Relaxed structures: amorphous Al52Zn20Si18La10 oxide

A learned potential made each cell by melting and quenching, and DFT then relaxed it at 0 K.

A cell of the glass, with its volume free (Al20La4O58Si7Zn8), relaxed in r2SCAN+rVV10:
97
Lattice="10.7446 0 0 0 10.7446 0 0 0 10.7446" pbc="T T T"
O 10.299 3.716 0.465
O 1.966 5.577 0.602
O 7.3 4.901 0.655
Zn 9.216 5.446 0.795
Al 2.12 9.032 0.842
O 6.249 0.591 1.042
Al 8.018 0.117 1.138
O 4.685 5.442 1.079
O 8.819 1.646 1.221
O 3.43 7.908 1.343
O 0.587 8.29 1.297
Al 2.748 1.528 1.361
Al 0.859 4.468 1.448
Zn 5.388 8.447 1.468
O 2.009 3.129 1.552
O 2.154 10.629 1.627
Si 6.165 5.499 1.742
Al 3.191 6.202 1.684
O 6.617 7.027 2.062
O 10.45 5.601 2.226
O 8.509 9.708 2.327
O 4.176 1.724 2.445
Al 5.477 0.593 2.681
O 5.093 9.669 2.937
O 6.338 4.696 3.121
O 2.732 5.335 3.221
La 10.204 7.811 3.275
Zn 3.003 3.183 3.471
Zn 1.741 0.04 3.65
O 6.723 1.052 3.785
O 1.589 1.907 3.892
O 4.208 7.249 3.981
Zn 8.303 10.714 3.979
Al 4.478 8.967 4.424
Si 2.93 6.353 4.504
O 0.37 9.615 4.484
La 6.768 6.684 4.555
O 1.59 7.287 4.624
O 2.982 9.726 4.85
La 6.488 3.061 4.86
O 9.11 6.152 4.869
O 4.118 3.346 5.031
O 9.553 0.908 5.218
Zn 0.747 2.637 5.342
O 8.512 9.173 5.387
O 8.823 3.53 5.479
O 5.839 8.649 5.48
Al 1.676 8.793 5.635
O 0.481 4.58 5.818
Si 9.615 4.921 5.767
O 3.299 5.787 5.953
Al 9.979 10.061 5.964
O 6.263 5.182 6.095
O 4.74 1.389 6.548
Si 3.842 2.742 6.509
Al 7.219 8.844 6.544
Al 9.027 1.934 6.567
O 2.284 2.521 6.802
O 7.331 1.989 6.947
O 0.392 9.087 6.859
O 10.539 2.545 7.237
O 2.605 8.28 7.219
Al 2.822 6.561 7.431
O 7.611 7.421 7.437
Al 6.086 0.947 7.51
O 9.534 5.213 7.455
O 9.302 0.157 7.61
Al 5.448 5.217 7.605
O 4.457 3.74 7.696
Al 0.52 4.412 7.729
O 6.651 10.002 7.67
Al 1.217 1.862 8.117
O 1.676 0.274 8.286
O 1.595 5.696 8.253
Al 1.468 9.323 8.339
Al 8.369 6.209 8.37
O 4.316 6.335 8.462
O 6.898 5.094 8.784
O 1.214 3.338 9.066
O 5.824 0.799 9.24
Si 9.624 10.621 9.168
O 10.583 9.347 9.383
Al 6.569 9.944 9.429
Zn 4.085 7.961 9.571
O 10.216 1.277 9.812
O 8.297 3.075 9.764
O 2.368 8.774 9.832
La 3.153 4.14 9.892
O 9.166 6.517 9.914
Si 7.024 4.021 10.022
O 8.225 10.296 10.1
O 5.661 3.266 10.322
O 5.678 8.746 10.281
Zn 10.459 7.756 10.472
Al 5.243 1.592 10.646
O 3.524 1.728 10.552
Si 9.473 2.424 10.734

A cell of the glass, with its volume free (Al22La4O61Si7Zn8), relaxed in r2SCAN+rVV10:
102
Lattice="10.7481 0 0 0 10.7481 0 0 0 10.7481" pbc="T T T"
O 8.978 1.593 0.203
Al 10.618 4.61 0.437
O 1.035 5.922 0.368
O 10.335 8.274 0.383
O 7.884 9.73 0.369
O 0.486 2.998 0.531
O 4.129 6.94 0.47
O 7.85 6.917 0.682
Al 3.118 8.267 1.165
Al 8.508 0.327 1.315
O 4.716 4.472 1.376
Al 3.617 3.137 1.518
O 4.494 9.387 1.64
O 6.944 0.751 1.909
O 4.482 1.609 1.945
Zn 0.059 9.344 2.001
O 2.001 9.434 2.054
O 10.203 4.811 2.167
Al 4.38 6.018 2.232
Zn 3.223 0.128 2.311
Al 7.304 6.598 2.293
O 9.838 0.17 2.41
Zn 0.881 6.188 2.357
O 2.8 6.898 2.47
O 7.318 4.84 2.592
O 5.686 7.264 2.589
La 0.055 2.28 2.764
O 2.425 3.369 2.758
Si 5.799 1.226 2.907
O 0.315 7.79 3.385
Al 5.182 8.924 3.367
O 8.551 6.732 3.513
Al 8.999 4.923 3.555
O 6.185 2.523 3.776
Al 6.149 4.285 3.774
Zn 2.078 8.21 3.807
O 5.372 10.698 3.769
O 4.616 5.14 3.872
O 2.605 1.007 3.976
O 9.153 3.168 3.986
Al 2.703 2.733 4.368
O 3.637 8.973 4.458
Al 9.793 7.476 4.589
O 8.872 9.074 4.605
O 10.263 5.604 4.831
O 6.174 8.42 4.776
O 1.101 3.028 5.091
Al 2.931 10.486 5.139
Zn 7.788 2.575 5.215
O 7.177 4.531 5.241
Si 7.591 8.738 5.452
O 3.918 2.997 5.589
O 1.268 10.221 5.671
Al 0.555 4.582 5.798
Zn 4.056 5.024 5.799
O 8.779 1.138 6.311
O 7.926 7.356 6.319
O 10.446 7.882 6.327
O 2.075 5.312 6.372
O 3.947 0.133 6.479
O 6.331 1.627 6.473
Al 7.124 5.737 6.497
O 7.12 9.801 6.622
Al 4.596 1.762 6.664
O 5.416 6.117 6.679
La 0.259 1.482 6.849
Al 1.019 8.944 6.829
O 2.48 8 6.882
La 4.8 8.412 6.852
Si 7.442 0.59 7.059
O 10.402 3.91 7.154
O 8.579 5.49 7.613
Al 9.46 7.107 7.61
Al 2.099 6.472 7.69
O 4.105 2.22 8.26
Si 9.211 3.976 8.322
O 0.92 9.896 8.322
O 7.646 3.461 8.492
O 0.512 6.842 8.496
O 7.453 0.524 8.666
O 9.681 2.286 8.773
O 3.422 6.294 8.776
O 1.44 1.97 8.865
O 8.645 7.727 9.009
O 5.233 8.247 9.199
Si 2.986 1.872 9.336
Al 7.865 2.033 9.56
O 3.116 0.204 9.732
O 5.835 5.597 9.652
Zn 7.752 5.911 9.719
Si 4.674 6.772 9.692
O 9.507 4.738 9.814
Si 1.658 10.114 9.762
Al 10.699 1.771 10.164
Al 0.736 7.348 10.186
O 2.099 8.591 10.319
O 6.26 2.099 10.364
Zn 5.505 3.816 10.352
La 5.725 10.563 10.519
O 3.289 2.774 10.616
O 0.644 0.206 10.686
Al 8.657 8.265 10.655

A cell of the glass, with its volume free (Al20La4O58Si7Zn8), relaxed in r2SCAN+rVV10:
97
Lattice="10.5534 0 0 0 10.5534 0 0 0 10.5534" pbc="T T T"
O 6.514 5.856 0.25
La 2.426 2.562 0.269
O 1.812 10.194 0.278
Zn 7.552 4.137 0.444
Si 9.39 7.364 0.907
O 4.211 4.102 1.074
O 0.036 6.314 1.129
O 6.333 8.861 1.139
O 9.809 8.895 1.054
Al 0.07 4.557 1.226
O 5.981 1.464 1.436
O 9.161 3.506 1.43
Al 6.464 7.137 1.477
Si 2.19 10.035 1.815
La 2.927 6.148 2.023
O 8.181 7.067 2.053
O 1.435 4.137 2.224
O 3 8.691 2.221
O 2.815 0.935 2.325
Zn 5.348 3.123 2.398
Zn 6.666 10.355 2.417
O 6.923 4.301 2.469
O 5.165 6.681 2.49
Al 9.859 9.51 2.665
O 0.905 10.138 2.848
Si 8.422 3.908 2.856
O 8.595 0.08 3.048
O 9.388 5.128 3.286
Al 8.68 6.698 3.839
O 9.865 8.127 3.795
Al 1.863 1.047 3.925
Zn 3.879 9.043 3.95
O 5.688 9.71 3.962
O 8.482 2.859 4.054
Al 5.453 6.261 4.133
O 0.204 1.698 4.176
Al 9.051 1.205 4.339
O 1.777 6.383 4.286
O 5.561 2.464 4.355
O 4.384 4.895 4.386
O 2.647 2.566 4.554
O 7.093 6.694 4.622
La 0.812 4.029 4.663
Al 0.502 7.386 4.89
Zn 5.664 0.67 5.035
Al 4.163 3.292 5.041
O 4.447 7.459 5.006
O 2.533 10.257 4.978
O 9.759 6.275 5.36
O 7.781 0.912 5.554
Zn 7.171 2.938 5.609
Zn 3.2 6.311 5.96
O 1.018 8.198 6.378
Al 1.587 9.944 6.418
O 0.411 0.691 6.591
O 7.794 4.486 6.591
La 6.086 8.222 6.567
O 2.316 4.722 6.656
O 4.413 3.182 6.768
Al 8.913 5.788 6.766
O 5.465 0.013 6.933
Al 7.187 0.603 7.271
O 10.291 3.145 7.507
O 8.022 9.696 7.529
O 7.04 2.262 7.603
Si 3.128 3.662 7.622
O 8.059 7.03 7.581
O 4.056 7.281 7.596
Si 0.596 1.788 7.77
O 2.164 2.346 7.901
O 10.406 5.884 7.871
Al 0.692 7.446 8.036
O 2.244 10.031 8.027
Al 7.02 3.863 8.177
Zn 4.017 0.204 8.302
O 5.957 5.253 8.511
Al 8.535 8.481 8.624
O 10.313 8.81 8.718
Al 10.154 4.365 8.779
O 3.502 4.139 9.116
Si 3.581 7.583 9.123
O 6.668 8.111 9.086
O 0.329 1.105 9.217
O 8.406 4.609 9.174
Al 7.241 6.347 9.201
O 1.964 7.534 9.181
Al 0.979 10.005 9.327
O 4.236 9.052 9.546
O 6.542 0.329 9.661
O 4.243 1.419 9.852
O 6.265 3.128 9.944
Al 4.874 4.925 10.031
O 8.713 7.196 10.004
Al 5.888 9.288 10.078
O 0.573 4.046 10.167
O 4.041 6.53 10.292
Si 5.784 1.6 10.363

A cell of the glass, with its volume free (Al20La4O58Si7Zn8), relaxed in r2SCAN+rVV10:
97
Lattice="10.509 0 0 0 10.509 0 0 0 10.509" pbc="T T T"
Al 5.109 8.551 0.193
O 6.597 9.461 0.175
O 5.124 1.773 0.375
O 5.597 4.64 0.399
O 9.294 8.415 0.533
O 2.564 1.527 0.568
O 3.574 9.361 0.593
O 0.341 6.277 0.925
Zn 6.551 0.708 1.035
Al 1.098 0.693 1.093
La 1.86 4.724 1.143
O 8.409 0.999 1.355
O 8.175 4.518 1.386
O 5.336 7.416 1.547
La 7.721 7.277 1.655
Zn 0.342 8.055 1.67
Al 3.977 1.591 1.755
O 0.227 1.952 1.933
O 1.212 9.687 2.001
Al 4.958 4.317 2.053
O 3.672 3.202 2.331
O 3.888 5.669 2.371
Al 2.908 9.441 2.396
Si 9.316 1.538 2.572
O 5.501 0.975 2.731
Si 7.863 4.122 2.914
Si 4.316 7.224 2.863
O 2.978 0.654 3.023
O 2.603 7.612 2.974
O 6.272 3.766 3.144
O 4.466 8.98 3.213
O 7.257 9.072 3.168
O 8.694 2.813 3.417
O 9.64 7.907 3.372
Al 5.849 9.992 3.609
O 8.235 5.471 3.722
O 9.465 0.398 3.756
O 0.648 5.56 3.996
Al 8.748 9.307 4.03
Al 9.614 6.375 4.248
Zn 5.658 2.146 4.412
Al 1.942 6.703 4.379
O 4.934 6.836 4.354
Al 2.649 1.265 4.66
O 1.226 2.265 4.935
O 6.389 0.266 5.084
O 2.91 5.359 5.102
Zn 1.341 4.1 5.317
O 4.073 1.867 5.546
Si 4.378 5.918 5.578
O 1.703 7.854 5.627
O 2.212 10.422 5.698
O 5.459 4.735 5.794
O 8.629 9.356 5.787
O 9.542 6.848 5.875
La 10.009 1.106 6.083
Si 1.811 9.145 6.563
Al 6.803 9.843 6.559
O 7.425 3.296 6.712
O 4.072 6.754 6.919
O 0.213 3.939 7.045
Si 6.517 4.605 7.023
O 6.389 8.151 6.992
Al 9.598 8.226 6.959
O 0.321 9.536 7.141
Al 4.309 1.15 7.201
Zn 9.522 5.512 7.248
O 4.944 10.029 7.193
O 7.542 5.824 7.293
O 7.702 0.443 7.615
Al 4.677 8.302 7.566
O 2.757 8.75 7.905
Al 7.366 2.111 8.023
O 5.525 2.041 8.092
O 0.219 6.953 8.141
O 2.887 1.162 8.281
O 9.448 2.041 8.285
O 5.625 4.688 8.398
Al 7.102 7.227 8.387
O 8.545 8.274 8.37
Zn 2.035 6.882 8.542
Si 10.305 3.397 8.566
O 9.356 4.548 9.224
O 5.248 7.518 9.197
Al 2.58 2.351 9.504
O 1.064 3.23 9.543
Zn 2.476 10.045 9.498
Al 5.41 2.991 9.646
O 7.252 2.952 9.614
O 3.698 3.672 9.602
Al 4.525 5.419 9.602
La 8.898 10.238 9.714
Zn 9.767 6.856 9.834
O 7.629 6.324 9.914
O 0.664 0.059 10.016
O 2.979 6.153 9.963
Al 7.778 4.549 10.187

A cell of the glass, with its volume free (Al20La4O58Si7Zn8), relaxed in r2SCAN+rVV10:
97
Lattice="10.684 0 0 0 10.684 0 0 0 10.684" pbc="T T T"
Si 5.537 0.585 0.09
O 3.535 6.1 0.119
O 7.971 7.432 0.143
O 2.078 2.002 0.201
O 6.613 10.048 0.278
La 0.99 6.411 0.46
Al 4.201 7.6 0.809
Zn 7.831 5.26 0.862
O 1.662 10.422 0.96
Al 7.141 8.598 1.104
O 4.322 3.87 1.449
Al 0.68 1.314 1.504
O 4.988 1.009 1.58
Zn 3.39 2.199 1.64
O 10.455 3.091 1.587
O 2.835 8.171 1.705
O 0.265 8.263 1.682
O 9.464 5.735 1.76
O 5.717 7.613 1.836
Si 1.565 9.177 2.01
O 1.275 5.223 2.367
O 6.941 4.445 2.502
O 8.131 9.008 2.502
O 10.391 0.319 2.654
Al 10.381 4.495 2.662
Zn 9.468 7.496 2.716
O 1.932 1.829 2.821
Al 5.245 4.253 2.822
Zn 6.138 1.495 2.968
Al 8.817 10.49 3.171
O 4.596 5.824 3.44
O 7.825 1.193 3.536
Si 5.699 7.096 3.483
O 1.655 9.584 3.577
Zn 2.535 5.628 3.699
O 5.014 2.85 3.877
Al 7.824 4.867 4.007
O 7.133 6.557 4.049
O 9.409 4.127 4.051
Al 1.683 2.425 4.413
O 5.191 8.31 4.35
Al 0.445 10.586 4.513
O 9.729 6.974 4.576
O 1.949 4.119 4.736
O 9.434 10.045 4.818
O 0.204 1.662 4.942
O 1.75 6.823 5.048
O 7.109 3.871 5.282
La 3.169 8.662 5.336
Al 5.522 3.213 5.517
La 8.721 2.058 5.605
Si 0.229 6.729 5.674
O 6.751 10.361 5.813
O 2.706 2.079 5.857
La 8.238 8.433 6.026
O 1.475 10.277 6.012
Al 2.661 3.829 6.302
O 4.358 4.165 6.367
O 10.654 5.446 6.618
O 0.007 8.031 6.649
O 5.687 1.878 6.711
Si 5.671 0.236 6.845
Al 2.4 0.734 6.918
O 4.022 10.593 6.881
O 3.794 8.088 7.5
O 1.831 4.045 7.802
Zn 1.151 8.445 8.05
O 8.324 1.52 8.063
Zn 4.873 3.194 8.059
O 6.753 3.908 8.248
O 7.458 6.493 8.222
Al 0.604 5.348 8.259
O 5.937 10.164 8.271
O 8.736 8.868 8.359
O 2.057 1.404 8.488
O 4.854 5.686 8.462
O 1.9 6.576 8.736
Al 4.177 9.483 8.661
Si 6.408 5.428 8.767
Al 3.664 6.903 8.824
Zn 7.884 10.472 8.796
O 2.268 9.593 8.997
Al 7.572 2.632 9.18
Al 8.664 7.337 9.223
Al 2.054 2.994 9.302
O 10.116 6.352 9.273
O 3.774 3.454 9.542
O 0.513 3.929 9.82
O 4.502 8.191 9.894
O 4.144 0.184 9.985
Al 2.298 0.375 10.033
O 6.295 1.806 10.037
O 8.619 3.528 10.298
O 6.237 5.171 10.416
O 10.309 1.373 10.572
Al 4.497 4.645 10.595
Si 10.099 2.964 10.667

A cell of the glass, with its volume free (Al22La4O61Si7Zn8), relaxed in r2SCAN+rVV10:
102
Lattice="10.8078 0 0 0 10.8078 0 0 0 10.8078" pbc="T T T"
O 8.447 6.31 0.062
O 2.73 1.014 0.319
O 0.44 2.93 0.4
O 5.371 3.497 0.383
Al 6.843 2.575 0.548
Al 0.898 1.217 0.632
O 8.219 3.619 0.626
Si 3.349 10.321 0.604
O 4.962 10.397 0.552
O 9.807 0.871 0.691
O 3.066 4.114 0.782
O 5.008 6.406 0.988
O 10.693 7.348 1.063
Si 9.221 10.222 1.116
Si 8.544 5.117 1.197
La 1.353 5.5 1.558
Al 6.104 0.075 1.727
O 7.717 10.217 1.741
O 2.627 9.493 1.756
Zn 9.872 2.756 1.913
Al 4.431 3.861 1.873
O 9.964 4.818 1.94
O 6.44 1.778 2.067
O 1.105 1.238 2.376
O 7.49 5.466 2.378
O 10.12 9.692 2.37
Al 5.059 6.67 2.669
Al 10.42 7.979 2.657
O 4.015 2.504 2.956
O 4.729 5.016 3.192
Zn 2.038 2.62 3.282
O 6.46 7.574 3.309
Al 2.491 8.667 3.3
O 5.396 10.703 3.34
O 1.132 7.509 3.434
O 9.102 7.313 3.539
O 3.938 7.741 3.545
Si 7.701 6.541 3.597
O 9.606 1.891 3.67
O 1.751 4.509 3.665
Zn 0.699 0.062 3.828
Al 5.384 1.677 3.752
La 8.134 10.681 4.173
Zn 5.241 8.973 4.294
O 2.291 9.894 4.513
O 6.93 1.757 4.673
Zn 4.022 4.302 4.821
O 7.48 5.753 4.955
O 10.14 10.047 4.977
O 1.083 1.828 5.072
Si 10.301 2.282 5.09
O 10.187 3.877 5.446
La 0.773 5.696 5.424
O 4.718 2.447 5.496
O 6.409 9.539 5.621
Al 6.397 2.352 6.204
Zn 2.708 2.238 6.292
O 2.613 4.162 6.29
O 9.394 1.793 6.38
O 4.907 5.378 6.399
Al 6.644 5.351 6.387
O 9.78 7.586 6.352
Zn 2.222 10.074 6.356
Al 9.926 9.323 6.527
O 7.35 3.74 6.816
Al 9.23 3.606 7.043
Al 6.739 10.168 7.151
O 8.464 9.969 7.316
O 9.673 5.31 7.399
O 2.672 0.784 7.483
O 6.56 1.144 7.459
Al 3.528 5.126 7.474
O 7.314 6.518 7.491
Si 8.954 6.737 7.466
O 0.395 9.914 7.524
O 2.874 8.814 7.715
O 2.095 6.174 7.767
O 5.6 9.997 8.529
O 10.041 3.002 8.565
La 9.46 0.725 8.835
O 8.963 7.578 8.841
Al 4.264 8.875 8.791
Al 1.497 9.475 8.852
Al 5.777 0.916 9.075
O 4.227 4.863 9.1
Al 2.571 1.296 9.164
O 2.16 3.043 9.201
Si 1.512 6.546 9.239
O 4.342 1.855 9.295
O 5.2 7.455 9.275
O 0.654 7.94 9.352
Zn 7.1 7.021 9.493
Al 0.511 3.621 9.602
O 0.954 0.364 9.672
O 0.539 5.372 9.809
O 3.057 9.598 9.946
O 7.091 1.315 10.146
Al 3.834 3.416 10.103
Al 4.332 6.263 10.256
O 2.664 6.735 10.352
Al 9.826 7.646 10.38
O 9.282 9.348 10.581
